Relaxed crystal structures

K2BaNb2O7 (I4/mmm), relaxed in r2SCAN:
{"group": "I4/mmm", "cell": {"a": 4.025, "c": 21.87}, "sites": [["O", "2a", 0, 0, 0], ["O", "4e", 0, 0, 0.1832], ["O", "8g", 0, 0.5, 0.0922], ["Nb", "4e", 0, 0, 0.0994], ["Ba", "2b", 0, 0, 0.5], ["K", "4e", 0, 0, 0.3081]]}

Na2BaNb2O7 (I4/mmm), relaxed in r2SCAN:
{"group": "I4/mmm", "cell": {"a": 4, "c": 20.463}, "sites": [["O", "2a", 0, 0, 0], ["O", "4e", 0, 0, 0.1962], ["O", "8g", 0, 0.5, 0.0995], ["Nb", "4e", 0, 0, 0.1073], ["Ba", "2b", 0, 0, 0.5], ["Na", "4e", 0, 0, 0.3065]]}
